Relaxed point defects in Li2ZnGeS4 (Pmn21)

Each is one defect in a periodic cell, named by the atoms that it adds and removes. Nearby atoms may have rearranged, and its site needn't be the most stable one. Unless it was free, the lattice is the bulk crystal's, which may come from another functional.

One S vacancy (Ge8Li16S31Zn8, charge +2), relaxed in r2SCAN:
63
Lattice="7.4421 6.8484 -6.2523 7.4421 -6.8484 -6.2523 -7.4421 6.8484 -6.2523" pbc="T T T"
S 7.458 4.588 -16.581
S 5.505 8.018 -16.359
Li 5.569 5.693 -15.644
S 11.229 2.313 -13.466
S 3.722 2.289 -13.414
S 7.41 2.476 -13.351
S 3.745 9.144 -13.441
S 1.809 5.648 -13.191
S 5.63 5.639 -13.245
Li 5.608 7.929 -12.573
Li 1.854 1.168 -12.481
Li 5.601 1.211 -12.459
Li 13.058 1.154 -12.507
Zn 3.743 4.421 -12.536
Ge 7.436 4.539 -12.537
Li 1.837 8.015 -12.536
Ge 0.07 11.408 -12.545
Li 9.316 1.534 -12.444
S 7.42 -2.313 -10.301
S -0.023 4.558 -10.301
S 7.452 4.552 -10.319
S 11.147 -2.471 -10.191
S 3.726 -2.444 -10.227
S 3.783 4.375 -10.181
S 5.543 8.075 -10.153
S 1.904 1.209 -10.06
S 5.53 1.194 -10.068
S 9.343 1.195 -10.107
S -1.915 8.073 -10.11
S 1.914 8.1 -10.1
Li 1.937 5.754 -9.937
Zn -0.047 2.402 -9.533
Li -1.916 5.712 -9.491
Li 1.889 -1.139 -9.386
Li 5.521 -1.115 -9.357
Li 9.363 -1.084 -9.355
Ge 3.726 2.313 -9.401
Ge 11.159 2.313 -9.417
Zn 7.431 2.435 -9.41
Li 5.599 5.731 -9.44
Ge 3.741 9.186 -9.431
Zn -0.007 9.307 -9.437
S 3.65 2.287 -7.164
S 0.066 2.498 -7.115
S 7.439 2.491 -7.069
S 7.455 -4.386 -7.038
S 1.803 -1.205 -6.983
S 5.636 -1.189 -6.975
S -5.618 5.7 -7.018
S -1.865 5.677 -7.007
S 5.7 5.672 -7.007
Zn 3.723 -2.404 -6.307
Ge 7.424 -2.313 -6.278
Li 5.595 1.129 -6.291
Zn -3.863 4.407 -6.297
Li 1.843 1.076 -6.188
Zn 4.312 4.139 -6.107
Ge -0.579 4.241 -6.092
S 3.714 -2.483 -3.968
S 1.91 1.191 -3.818
Li 1.891 -1.161 -3.189
Ge 3.717 2.294 -3.123
Zn 0.008 2.352 -3.097

One S vacancy (Ge8Li16S31Zn8, charge -2), relaxed in r2SCAN:
63
Lattice="7.4421 6.8484 -6.2523 7.4421 -6.8484 -6.2523 -7.4421 6.8484 -6.2523" pbc="T T T"
S 7.443 4.528 -16.557
S 5.483 7.961 -16.443
Li 5.542 5.663 -15.627
S 3.892 9.224 -13.472
S 3.758 2.292 -13.433
S 11.128 2.291 -13.434
S 2.184 5.862 -13.396
S 7.443 2.447 -13.333
S 5.66 5.639 -13.23
Li 1.848 1.117 -12.656
Li 13.037 1.117 -12.653
Zn 3.709 4.456 -12.589
Li 2.002 8.038 -12.564
Li 5.622 1.13 -12.507
Li 9.263 1.13 -12.508
Ge 7.442 4.521 -12.532
Ge 0 4.933 -12.46
Li 5.509 7.875 -12.427
Zn 0.001 2.373 -10.355
S 7.443 4.558 -10.29
S 7.443 -2.264 -10.195
S 1.962 1.114 -10.192
S 3.684 4.392 -10.229
S 5.526 1.261 -10.095
S 9.362 1.259 -10.095
S -1.919 7.995 -10.107
S 1.921 7.994 -10.107
S 5.566 8.065 -10.038
S 0.001 4.517 -9.925
Li 5.514 -1.143 -9.457
Li 9.371 -1.144 -9.457
Li 1.901 -1.184 -9.375
Ge 3.69 2.336 -9.443
Ge 11.198 2.335 -9.443
Zn 7.444 2.431 -9.379
Li 5.543 5.683 -9.425
Ge 3.705 9.142 -9.404
Zn 0.002 9.214 -9.427
Li 1.879 5.649 -9.2
Li -1.878 5.65 -9.2
S 3.554 2.377 -7.22
S 5.257 -0.986 -7.144
S 1.783 -1.21 -6.978
S 7.444 2.413 -7.031
S -5.642 5.594 -7.007
S 5.643 5.594 -7.007
S 7.442 -4.346 -6.863
S -1.764 5.682 -6.828
S 1.765 5.682 -6.827
Zn 3.734 -2.393 -6.337
Li 5.444 1.189 -6.311
Ge 0 4.165 -6.278
Zn -3.649 4.509 -6.311
Zn 3.649 4.509 -6.311
Ge 7.442 4.496 -6.28
Li 1.942 1.023 -6.174
S 3.76 -2.456 -3.977
S -3.765 4.339 -3.97
S 3.766 4.338 -3.97
S 1.879 1.217 -3.786
Li 1.901 -1.165 -3.173
Ge 3.739 2.293 -3.15
Zn 0.001 2.552 -2.931

One Li vacancy (Ge8Li15S32Zn8, charge -1), relaxed in r2SCAN:
63
Lattice="7.4421 6.8484 -6.2523 7.4421 -6.8484 -6.2523 -7.4421 6.8484 -6.2523" pbc="T T T"
S 7.44 4.537 -16.56
S 5.532 8.057 -16.362
Li 5.565 5.702 -15.66
S 3.614 2.253 -13.438
S 11.184 2.291 -13.424
S 3.726 9.151 -13.437
S 7.423 2.454 -13.316
S 5.619 5.633 -13.226
S 1.8 5.669 -13.227
Li 13.124 1.159 -12.551
Zn 3.69 4.369 -12.564
Li 9.283 1.144 -12.538
Li 5.523 1.171 -12.538
Ge 7.431 4.528 -12.535
Li 1.842 8 -12.525
Li 5.608 7.994 -12.528
S 7.44 -2.298 -10.31
S -0.017 4.566 -10.325
S 7.456 4.554 -10.308
S 3.716 -2.471 -10.199
S 11.166 -2.461 -10.195
S 1.934 1.217 -10.161
S 3.73 4.383 -10.206
S 5.53 1.205 -10.106
S 9.361 1.204 -10.11
S -1.917 8.049 -10.102
S 1.924 8.048 -10.092
S 5.544 8.057 -10.096
Zn 0.055 2.413 -9.462
Li 1.872 -1.106 -9.447
Li 5.555 -1.141 -9.413
Li 9.325 -1.148 -9.397
Ge 3.696 2.304 -9.415
Ge 11.169 2.319 -9.411
Zn 7.434 2.413 -9.413
Li -1.888 5.705 -9.399
Li 1.88 5.684 -9.419
Li 5.562 5.699 -9.404
Ge 3.734 9.164 -9.4
Zn -0.009 9.257 -9.416
S 3.724 2.302 -7.18
S -0.004 2.468 -7.098
S 7.441 2.458 -7.071
S 7.535 -4.391 -7.047
S 1.793 -1.214 -7
S 5.628 -1.191 -6.987
S -1.816 5.646 -6.972
S 1.801 5.641 -6.982
S 5.642 5.639 -6.979
S -5.651 5.699 -6.938
Zn 3.723 -2.407 -6.298
Ge 7.438 -2.338 -6.308
Li 1.839 1.152 -6.303
Li 5.597 1.15 -6.271
Zn 3.731 4.432 -6.283
Zn -3.777 4.458 -6.308
Ge -0.01 4.527 -6.282
Ge 7.474 4.541 -6.291
S 3.705 -2.458 -3.948
S 1.92 1.213 -3.897
Li 1.877 -1.11 -3.098
Ge 3.715 2.317 -3.122
Zn 0.033 2.422 -3.107

One Zn vacancy (Ge8Li16S32Zn7, charge -2), relaxed in r2SCAN:
63
Lattice="7.4421 6.8484 -6.2523 7.4421 -6.8484 -6.2523 -7.4421 6.8484 -6.2523" pbc="T T T"
S 7.443 4.553 -16.551
S 5.443 7.97 -16.369
Li 5.54 5.728 -15.653
S 3.721 2.305 -13.437
S 11.168 2.304 -13.44
S 3.686 9.15 -13.444
S 7.445 2.476 -13.319
S 1.812 5.658 -13.257
S 5.638 5.658 -13.216
Li 5.652 8.081 -12.596
Li 5.599 1.143 -12.508
Li 9.291 1.145 -12.504
Li 1.826 1.191 -12.468
Li 13.064 1.187 -12.467
Zn 3.701 4.449 -12.522
Ge -0.001 4.549 -12.471
Ge 7.446 4.551 -12.528
Li 1.849 7.978 -12.518
S 7.443 -2.257 -10.288
S 0.002 4.443 -10.333
S 7.444 4.587 -10.299
S 3.709 -2.48 -10.207
S 11.175 -2.481 -10.209
S 3.747 4.36 -10.189
S 2.01 1.125 -10.119
S 5.602 1.225 -10.094
S 9.288 1.227 -10.09
S -1.909 8.015 -10.086
S 1.91 8.016 -10.083
S 5.528 8.056 -10.129
Li 1.902 -1.114 -9.395
Li 5.548 -1.123 -9.421
Li 9.338 -1.123 -9.42
Ge 3.708 2.248 -9.439
Ge 11.186 2.245 -9.44
Zn 7.444 2.449 -9.39
Li -1.815 5.592 -9.411
Li 1.817 5.595 -9.413
Li 5.547 5.713 -9.406
Ge 3.721 9.152 -9.412
Zn 0 9.255 -9.422
S 3.759 2.302 -7.189
S 7.444 -4.359 -7.109
S 0.001 2.517 -7.146
S 1.812 -1.189 -6.963
S 5.629 -1.19 -7.005
S 7.446 2.479 -7.039
S -5.639 5.665 -6.977
S -1.799 5.665 -6.956
S 1.801 5.67 -6.958
S 5.642 5.667 -6.977
Zn 3.744 -2.403 -6.268
Li 5.599 1.131 -6.268
Li 1.793 1.234 -6.341
Zn -3.703 4.437 -6.316
Zn 3.703 4.439 -6.319
Ge 0.003 4.47 -6.275
Ge 7.443 4.554 -6.272
S 3.699 -2.49 -3.935
S 1.92 1.21 -3.875
Li 1.899 -1.135 -3.154
Ge 3.727 2.305 -3.157
Zn 0.002 2.456 -3.171

One Zn vacancy (Ge8Li16S32Zn7, charge -1, atomic moments summing to 0.7 μB), relaxed in r2SCAN:
63
Lattice="7.4421 6.8484 -6.2523 7.4421 -6.8484 -6.2523 -7.4421 6.8484 -6.2523" pbc="T T T"
S 7.444 4.555 -16.543
S 5.415 7.987 -16.377
Li 5.553 5.714 -15.631
S 3.723 2.299 -13.436
S 11.165 2.299 -13.438
S 3.707 9.157 -13.422
S 7.444 2.475 -13.315
S 1.806 5.652 -13.237
S 5.637 5.65 -13.209
Li 5.676 8.054 -12.592
Li 5.602 1.141 -12.514
Li 9.286 1.142 -12.513
Li 1.816 1.193 -12.499
Li 13.071 1.193 -12.501
Zn 3.703 4.44 -12.533
Ge 0 4.522 -12.491
Ge 7.445 4.542 -12.52
Li 1.847 7.979 -12.511
S 7.444 -2.275 -10.314
S 0.002 4.302 -10.343
S 7.444 4.575 -10.289
S 3.712 -2.472 -10.198
S 11.175 -2.471 -10.2
S 3.724 4.389 -10.188
S 2.035 1.136 -10.123
S 5.576 1.223 -10.087
S 9.315 1.223 -10.087
S -1.907 8.028 -10.088
S 1.909 8.028 -10.087
S 5.524 8.059 -10.142
Li 1.893 -1.135 -9.378
Li 5.561 -1.14 -9.407
Li 9.327 -1.14 -9.406
Ge 3.725 2.308 -9.401
Ge 11.165 2.31 -9.403
Zn 7.446 2.446 -9.389
Li -1.767 5.611 -9.413
Li 1.772 5.611 -9.413
Li 5.549 5.732 -9.399
Ge 3.722 9.155 -9.411
Zn 0.001 9.258 -9.416
S 3.74 2.307 -7.168
S 0.001 2.535 -7.23
S 7.444 -4.374 -7.137
S 1.809 -1.196 -6.957
S 5.637 -1.197 -6.986
S 7.445 2.482 -7.049
S -5.642 5.668 -6.969
S -1.802 5.663 -6.97
S 1.806 5.665 -6.97
S 5.644 5.669 -6.968
Zn 3.74 -2.409 -6.28
Li 5.6 1.13 -6.26
Li 1.768 1.207 -6.339
Zn -3.71 4.452 -6.3
Ge 0.002 4.484 -6.297
Zn 3.712 4.451 -6.302
Ge 7.443 4.553 -6.262
S 3.722 -2.457 -3.935
S 1.924 1.212 -3.89
Ge 3.724 2.309 -3.157
Zn 0.003 2.441 -3.195
Li 1.896 -1.116 -3.147

One Ge vacancy (Ge7Li16S32Zn8, charge -4), relaxed in r2SCAN:
63
Lattice="7.4421 6.8484 -6.2523 7.4421 -6.8484 -6.2523 -7.4421 6.8484 -6.2523" pbc="T T T"
S 7.443 4.558 -16.522
S 5.471 8.001 -16.435
Li 5.533 5.699 -15.658
S 3.739 2.351 -13.441
S 11.143 2.355 -13.44
S 3.717 9.125 -13.435
S 7.442 2.482 -13.291
S 1.792 5.644 -13.208
S 5.635 5.678 -13.217
Li 1.903 1.097 -12.6
Li 12.975 1.093 -12.602
Zn 3.715 4.457 -12.559
Li 1.845 7.994 -12.551
Li 5.721 8.106 -12.561
Li 5.557 1.094 -12.508
Li 9.331 1.091 -12.507
Ge 0 4.472 -12.502
Ge 7.44 4.556 -12.526
S 7.444 -2.24 -10.342
S -0.002 4.452 -10.306
S 7.44 4.581 -10.289
S 3.708 -2.488 -10.205
S 11.176 -2.489 -10.206
S 1.969 1.151 -10.182
S 3.732 4.344 -10.226
S 5.551 1.188 -10.069
S 9.333 1.188 -10.068
S 5.512 8.033 -10.073
S -1.889 8.069 -10.144
S 1.888 8.069 -10.146
Li 5.656 -1.257 -9.428
Li 9.229 -1.257 -9.424
Li 1.91 -1.149 -9.404
Ge 3.722 2.281 -9.402
Ge 11.162 2.283 -9.402
Zn 7.442 2.42 -9.399
Li -1.881 5.676 -9.356
Li 1.88 5.673 -9.36
Ge 3.713 9.151 -9.415
Zn 0 9.257 -9.393
Li 5.493 5.713 -9.338
Zn -0.002 2.284 -9.249
S 3.727 2.273 -7.183
S 7.44 -4.442 -7.057
S 0.001 2.467 -7.094
S 7.443 2.452 -7.05
S -2.084 5.89 -7.132
S 2.103 5.894 -7.14
S 1.804 -1.17 -6.962
S 5.65 -1.204 -6.957
S -5.63 5.585 -6.945
S 5.637 5.58 -6.943
Zn 3.727 -2.388 -6.307
Li 5.6 1.145 -6.298
Li 1.721 1.256 -6.308
Zn -3.515 4.475 -6.33
Zn 3.519 4.469 -6.33
Ge 7.447 4.543 -6.266
S 3.709 -2.502 -3.974
S 1.927 1.184 -3.822
Ge 3.726 2.301 -3.163
Zn 0 2.648 -3.182
Li 1.944 -1.136 -3.088

One Ge vacancy (Ge7Li16S32Zn8, charge -3, atomic moments summing to 0.6 μB), relaxed in r2SCAN:
63
Lattice="7.4421 6.8484 -6.2523 7.4421 -6.8484 -6.2523 -7.4421 6.8484 -6.2523" pbc="T T T"
S 7.441 4.55 -16.536
S 5.48 8.009 -16.426
Li 5.538 5.704 -15.649
S 3.741 2.321 -13.437
S 11.141 2.319 -13.435
S 3.727 9.127 -13.429
S 7.442 2.481 -13.301
S 1.798 5.639 -13.226
S 5.635 5.671 -13.212
Li 1.869 1.126 -12.588
Li 13.016 1.126 -12.587
Zn 3.713 4.445 -12.551
Li 5.754 8.114 -12.571
Li 5.584 1.104 -12.498
Li 9.297 1.094 -12.502
Ge 7.442 4.554 -12.526
Li 1.852 7.983 -12.541
S 7.437 -2.233 -10.432
S 0.002 4.452 -10.324
S 7.443 4.562 -10.292
S 3.709 -2.481 -10.192
S 11.172 -2.482 -10.195
S 1.967 1.16 -10.176
S 3.727 4.359 -10.211
S 5.547 1.192 -10.068
S 9.342 1.194 -10.07
S -1.901 8.043 -10.121
S 1.899 8.046 -10.123
S 5.524 8.05 -10.088
Li 5.672 -1.236 -9.426
Li 9.208 -1.235 -9.432
Li 1.901 -1.144 -9.395
Ge 3.721 2.289 -9.398
Ge 11.167 2.29 -9.397
Zn 7.444 2.41 -9.399
Li 1.854 5.65 -9.353
Li 5.528 5.717 -9.378
Zn -0.001 9.247 -9.403
Ge 3.721 9.152 -9.415
Zn 0.004 2.284 -9.27
Li -1.846 5.648 -9.337
S 3.717 2.276 -7.178
S 7.442 -4.417 -7.094
S 0.002 2.57 -7.117
S 1.981 5.8 -7.063
S 1.808 -1.179 -6.958
S 5.642 -1.209 -6.971
S 7.443 2.457 -7.047
S -5.631 5.605 -6.962
S 5.631 5.605 -6.961
S -1.977 5.805 -7.043
Zn 3.729 -2.406 -6.295
Ge 7.441 -2.363 -6.268
Li 5.592 1.135 -6.287
Li 1.69 1.262 -6.321
Zn -3.572 4.464 -6.311
Zn 3.57 4.461 -6.315
Ge 7.442 4.54 -6.269
S 3.72 -2.487 -3.953
S 1.916 1.204 -3.836
Ge 3.72 2.303 -3.164
Zn -0.005 2.662 -3.218
Li 1.914 -1.13 -3.128

One interstitial S atom (Ge8Li16S33Zn8, charge -2), relaxed in r2SCAN:
65
Lattice="7.4421 6.8484 -6.2523 7.4421 -6.8484 -6.2523 -7.4421 6.8484 -6.2523" pbc="T T T"
S 7.445 6.793 -17.443
S 5.345 8.177 -16.282
Li 5.835 5.738 -15.811
S 3.656 2.287 -13.396
S 11.229 2.287 -13.396
S 5.654 5.601 -13.3
S 3.687 9.145 -13.319
S 7.442 2.343 -13.217
S 1.816 5.718 -13.195
Ge 7.441 4.477 -12.567
Li 5.608 7.97 -12.586
Li 1.732 1.003 -12.46
Li 13.157 1.002 -12.46
Zn 3.72 4.44 -12.534
Li 1.758 8.086 -12.46
Li 5.536 1.145 -12.429
Li 9.349 1.144 -12.433
Ge 0.003 11.631 -12.327
S 7.442 -2.208 -10.289
S 0.001 4.552 -10.309
S 7.441 4.574 -10.349
S 3.806 4.469 -10.193
S 0.001 10.896 -10.163
S 3.649 -2.445 -10.129
S 11.236 -2.445 -10.126
S 5.555 8.132 -10.141
S 2.097 1.331 -10.026
S 5.602 1.257 -10.024
S 9.286 1.254 -10.028
S -2.018 7.878 -10.038
S 2.017 7.876 -10.041
Li 1.61 -1.112 -9.558
Zn -0.002 2.347 -9.496
Li 5.603 5.787 -9.471
Li 5.51 -1.098 -9.372
Li 9.374 -1.1 -9.37
Ge -3.725 9.164 -9.367
Ge 3.72 9.164 -9.367
Ge 3.845 2.423 -9.295
Ge 11.042 2.423 -9.298
Zn 7.446 2.497 -9.277
Li -1.927 5.585 -9.341
Li 1.927 5.584 -9.338
Zn 0 8.864 -9.304
S 7.442 -4.284 -7.118
S 3.761 2.299 -7.064
S 0.001 2.485 -7.092
S -5.517 5.547 -7.131
S 5.522 5.546 -7.13
S 1.788 -1.247 -7.047
S 7.445 2.605 -6.997
S 5.624 -1.127 -6.944
S -1.812 5.645 -6.933
S 1.814 5.642 -6.93
Zn 3.723 -2.408 -6.282
Ge 7.44 -2.256 -6.293
Li 1.838 1.122 -6.339
Ge -0.001 4.543 -6.26
Li 5.689 1.239 -6.205
Zn -3.737 4.427 -6.218
Zn 3.742 4.426 -6.215
S 3.635 -2.379 -3.941
S 1.885 1.283 -3.892
Li 1.836 -1.061 -3.219
Zn 0 2.508 -3.175

One interstitial S atom (Ge8Li16S33Zn8, charge -1, atomic moments summing to 0.7 μB), relaxed in r2SCAN:
65
Lattice="7.4421 6.8484 -6.2523 7.4421 -6.8484 -6.2523 -7.4421 6.8484 -6.2523" pbc="T T T"
S 5.413 8.141 -16.292
Li 5.786 5.706 -15.735
S 3.693 2.297 -13.4
S 11.193 2.298 -13.4
S 3.701 9.137 -13.361
S 5.656 5.616 -13.271
S 7.443 2.369 -13.235
S 1.827 5.726 -13.196
Li 5.609 7.972 -12.555
Li 1.757 1.128 -12.541
Li 5.56 1.138 -12.456
Li 9.326 1.14 -12.456
Li 13.129 1.138 -12.533
Zn 3.723 4.448 -12.536
Ge 7.441 4.485 -12.541
Li 1.777 8.069 -12.47
Ge 0.011 11.549 -12.346
S 0.003 0.024 -11.239
S 7.444 -2.216 -10.294
S 0 4.576 -10.307
S 7.44 4.565 -10.32
S 3.791 4.422 -10.188
S 0.003 10.958 -10.167
S 3.664 -2.464 -10.143
S 11.223 -2.463 -10.143
S -2.003 7.895 -10.052
S 2.005 7.894 -10.051
S 5.554 8.101 -10.115
S 5.589 1.223 -10.047
S 9.29 1.224 -10.047
S 2.017 1.288 -10.04
Li 1.66 -1.147 -9.478
Li 5.517 -1.127 -9.369
Li 9.369 -1.126 -9.369
Zn -0.006 2.417 -9.435
Li 5.594 5.762 -9.415
Ge -3.721 9.154 -9.372
Ge 3.722 9.153 -9.372
Ge 3.827 2.372 -9.336
Ge 11.051 2.375 -9.333
Zn 7.441 2.472 -9.311
Li -1.928 5.601 -9.349
Li 1.928 5.6 -9.349
Zn 0.001 8.897 -9.319
S 7.443 -4.246 -7.135
S 3.741 2.291 -7.112
S 0.002 2.488 -7.067
S 1.786 -1.233 -7.015
S 7.443 2.578 -7.015
S -5.527 5.58 -7.036
S 5.541 5.586 -7.022
S 5.616 -1.123 -6.945
S -1.807 5.647 -6.947
S 1.814 5.649 -6.946
Zn 3.721 -2.4 -6.282
Ge 7.443 -2.226 -6.29
Li 1.835 1.124 -6.303
Ge 0.004 4.553 -6.261
Li 5.665 1.222 -6.219
Zn -3.699 4.411 -6.231
Zn 3.705 4.413 -6.23
S 3.65 -2.424 -3.935
S 1.89 1.255 -3.864
Li 1.847 -1.086 -3.171
Zn 0 2.501 -3.193

One interstitial Zn atom (Ge8Li16S32Zn9, charge +2), relaxed in r2SCAN:
65
Lattice="7.4421 6.8484 -6.2523 7.4421 -6.8484 -6.2523 -7.4421 6.8484 -6.2523" pbc="T T T"
S 7.493 4.512 -16.582
S 5.576 8.102 -16.362
Li 5.64 5.73 -15.713
S 11.163 2.25 -13.481
S 3.717 2.2 -13.433
S 7.441 2.466 -13.366
S 3.78 9.164 -13.445
S 1.801 5.595 -13.336
S 5.701 5.677 -13.296
Zn 3.97 4.312 -12.69
Li 1.821 8.135 -12.713
Ge 7.491 4.539 -12.575
Li 5.664 8.017 -12.589
Li 1.827 1.101 -12.524
Li 5.636 1.137 -12.523
Li 13.012 1.121 -12.505
Li 9.265 1.258 -12.463
Zn 2.074 5.789 -11.09
S 0.085 4.633 -10.404
S 7.478 4.575 -10.355
S 7.355 -2.351 -10.185
S 3.802 4.466 -10.247
S 5.552 7.98 -10.168
S 11.24 -2.509 -10.119
S 1.903 1.252 -10.119
S 5.509 1.265 -10.121
S 9.372 1.264 -10.076
S 1.917 7.923 -10.134
S -1.931 7.99 -10.144
Li 9.345 -1.125 -9.739
Li 5.461 -1.129 -9.47
Li 1.894 -1.145 -9.423
Ge 3.701 2.323 -9.405
Ge 11.197 2.348 -9.413
Zn 0.016 2.451 -9.396
Zn 7.447 2.468 -9.431
Li -1.861 5.709 -9.358
Ge 3.793 9.101 -9.44
Zn -0.125 9.262 -9.436
Li 5.665 5.727 -9.35
Li 1.767 5.746 -8.747
S 3.696 2.346 -7.197
S 7.419 -4.451 -7.078
S 0.056 2.525 -7.067
S 7.385 2.482 -7.104
S 1.842 -1.197 -7.017
S 5.591 -1.203 -7.045
S -5.625 5.642 -7.004
S 5.646 5.659 -6.954
S -1.772 5.657 -6.941
S 1.834 5.706 -6.539
Ge 7.341 -2.371 -6.44
Zn 3.698 -2.457 -6.329
Li 1.851 1.135 -6.286
Li 5.569 1.154 -6.315
Zn -3.716 4.444 -6.315
Ge 7.461 4.536 -6.296
Zn 3.811 4.414 -6.191
Ge -0.03 4.527 -6.142
S 3.8 -2.452 -3.987
S -3.773 4.298 -3.981
S 1.916 1.172 -3.871
Li 1.935 -1.169 -3.182
Zn 0.005 2.332 -3.175
Ge 3.719 2.255 -3.157

One interstitial Zn atom (Ge8Li16S32Zn9, charge +1, atomic moments summing to 0.7 μB), relaxed in r2SCAN:
65
Lattice="7.4421 6.8484 -6.2523 7.4421 -6.8484 -6.2523 -7.4421 6.8484 -6.2523" pbc="T T T"
S 7.49 4.505 -16.58
S 5.596 8.113 -16.347
Li 5.636 5.733 -15.714
Ge 3.771 9.205 -15.667
S 11.149 2.23 -13.479
S 3.799 9.194 -13.451
S 3.724 2.219 -13.437
S 7.446 2.458 -13.365
S 2.066 5.714 -13.355
S 5.741 5.68 -13.306
Zn 3.948 4.378 -12.757
Li 1.883 8.099 -12.718
Ge 7.497 4.535 -12.573
Li 5.652 8.005 -12.598
Li 1.808 1.127 -12.543
Li 13.007 1.105 -12.498
Li 5.633 1.158 -12.521
Li 9.259 1.251 -12.455
Zn 2.004 5.699 -11.104
S 3.81 4.46 -10.259
S 7.483 4.567 -10.348
S 0.076 4.671 -10.284
S 7.359 -2.371 -10.162
S 5.529 7.971 -10.185
S 11.238 -2.516 -10.132
S 1.904 1.259 -10.122
S 5.521 1.271 -10.124
S 9.387 1.265 -10.075
S 1.908 7.912 -10.131
S -1.923 7.987 -10.143
Li 9.35 -1.133 -9.657
Li 5.441 -1.129 -9.478
Li 1.895 -1.137 -9.418
Ge 3.706 2.341 -9.424
Zn 0.043 2.506 -9.383
Zn 7.457 2.461 -9.42
Li 5.658 5.721 -9.358
Ge 3.772 9.086 -9.439
Zn -0.093 9.239 -9.444
Li -1.857 5.708 -9.33
Li 1.681 5.817 -8.74
S 3.693 2.356 -7.21
S 7.381 -4.533 -7.102
S 5.433 -1.156 -7.103
S 7.406 2.458 -7.087
S 1.84 -1.211 -7.015
S 0.053 2.511 -7.041
S -5.625 5.642 -7.001
S 5.649 5.639 -6.956
S -1.769 5.67 -6.904
Ge 7.306 -2.342 -6.518
S 1.829 5.702 -6.53
Zn 3.692 -2.463 -6.34
Li 1.866 1.122 -6.3
Li 5.541 1.128 -6.329
Zn -3.716 4.455 -6.309
Ge 7.466 4.521 -6.294
Zn 3.802 4.411 -6.201
Ge -0.029 4.515 -6.119
S 3.796 -2.447 -3.991
S -3.787 4.286 -3.982
S 1.931 1.165 -3.888
Li 1.936 -1.17 -3.182
Ge 3.727 2.25 -3.158
Zn -0.002 2.292 -3.148

One interstitial Ge atom (Ge9Li16S32Zn8, charge +4), loosely relaxed in r2SCAN:
65
Lattice="7.4421 6.8484 -6.2523 7.4421 -6.8484 -6.2523 -7.4421 6.8484 -6.2523" pbc="T T T"
S 7.372 4.582 -16.605
S 5.501 7.995 -16.399
Li 5.543 5.708 -15.65
S 3.705 9.022 -13.453
S 3.531 2.294 -13.391
S 11.126 2.303 -13.398
S 7.245 2.653 -13.25
S 1.707 5.467 -13.153
S 5.801 5.79 -13.235
Li 1.737 0.748 -12.735
Li 9.175 1.173 -12.557
Zn 5.091 3.748 -12.584
Li 5.544 0.918 -12.526
Li 12.98 1.054 -12.549
Ge 7.641 4.761 -12.508
Li 1.821 8.01 -12.461
Li 5.59 8.075 -12.441
Ge 1.996 3.483 -11.866
S 3.791 4.274 -10.519
S 0.167 4.459 -10.463
S 1.895 1.527 -10.372
S 7.47 -2.27 -10.302
S 7.496 4.623 -10.297
S 3.7 -2.443 -10.217
S 11.137 -2.446 -10.218
S 5.587 1.206 -10.143
S 9.343 1.208 -10.141
S 1.839 8.13 -10.051
S 5.478 8.114 -10.052
S -1.978 8.072 -9.948
Li 1.83 -1.23 -9.498
Li 5.542 -1.153 -9.519
Li 9.339 -1.113 -9.429
Ge 3.841 2.277 -9.392
Ge 11.154 2.271 -9.412
Zn 7.526 2.457 -9.4
Li 1.935 5.867 -9.373
Li 5.674 5.855 -9.415
Ge 3.664 9.223 -9.366
Zn -0.055 9.358 -9.389
Zn -0.243 2.408 -9.31
Li -1.865 5.733 -9.31
S 3.663 2.347 -7.229
S 1.959 -1.096 -7.056
S 5.38 -1.025 -7.051
S 0.011 2.442 -7.05
S 7.375 2.36 -7.078
S -5.636 5.414 -7.055
S 5.632 5.598 -7.053
S 7.419 -4.26 -7.016
S -1.839 5.537 -6.974
S 1.774 5.672 -7.005
Ge 7.088 -2.113 -6.422
Zn -3.725 4.272 -6.284
Ge 7.395 4.431 -6.314
Ge 0.01 4.522 -6.276
Zn 3.693 4.516 -6.328
Zn 3.662 -2.462 -6.236
Li 1.835 1.174 -6.225
Li 5.511 1.264 -6.152
S 3.859 -2.495 -3.94
S 1.838 1.165 -3.791
Ge 3.611 2.349 -3.256
Li 1.997 -1.214 -3.162
Zn -0.048 2.448 -3.231

One interstitial Ge atom (Ge9Li16S32Zn8, charge +2), relaxed in r2SCAN:
65
Lattice="7.4421 6.8484 -6.2523 7.4421 -6.8484 -6.2523 -7.4421 6.8484 -6.2523" pbc="T T T"
S 7.466 4.534 -16.561
S 5.528 8.02 -16.306
Li 5.553 5.67 -15.7
S 3.704 2.137 -13.472
S 11.15 2.275 -13.385
S 7.441 2.432 -13.351
S 3.708 9.078 -13.361
S 5.644 5.591 -13.258
S 1.833 5.606 -13.196
Li 1.585 8.076 -12.881
Li 5.794 8.05 -12.674
Zn 3.788 4.207 -12.624
Li 1.795 1.077 -12.536
Li 5.618 1.077 -12.546
Li 9.262 1.144 -12.456
Li 13.056 1.168 -12.473
Ge 7.483 4.502 -12.546
Ge 3.608 6.847 -11.516
S 7.417 -2.297 -10.29
S -0.018 4.544 -10.297
S 7.453 4.543 -10.336
S 3.711 -2.454 -10.158
S 11.159 -2.525 -10.178
S 3.736 4.408 -10.249
S 1.901 1.21 -10.131
S 5.498 1.207 -10.133
S -1.951 7.978 -10.14
S 1.955 8.024 -10.141
S 5.497 8.042 -10.11
S 9.326 1.171 -10.03
Zn 7.394 2.425 -9.451
Li 9.34 -1.18 -9.427
Li 1.872 -1.124 -9.389
Li 5.556 -1.128 -9.386
Ge 3.7 2.292 -9.404
Ge 11.155 2.263 -9.39
Zn 0.001 2.41 -9.424
Li -1.898 5.659 -9.371
Zn -0.234 9.322 -9.397
Li 1.832 5.606 -9.286
Li 5.626 5.645 -9.305
Ge 3.728 9.224 -9.322
S 3.686 2.334 -7.197
S 7.442 -4.385 -7.087
S 0.097 2.503 -7.096
S 7.247 2.524 -7.122
S 1.826 -1.219 -6.983
S 5.625 -1.211 -6.972
S -5.644 5.594 -6.977
S -1.828 5.596 -6.967
S 1.798 5.692 -6.917
S 5.604 5.706 -6.922
Ge 7.398 -2.338 -6.253
Li 1.859 1.116 -6.293
Li 5.515 1.121 -6.292
Ge 0.003 4.545 -6.262
Zn 3.706 4.452 -6.269
Ge 7.401 4.556 -6.281
Zn 3.721 -2.423 -6.246
Zn -3.737 4.417 -6.239
S 3.716 -2.514 -3.897
S 1.882 1.139 -3.883
Ge 3.684 2.242 -3.192
Zn 0.101 2.45 -3.158
Li 1.882 -1.188 -3.138
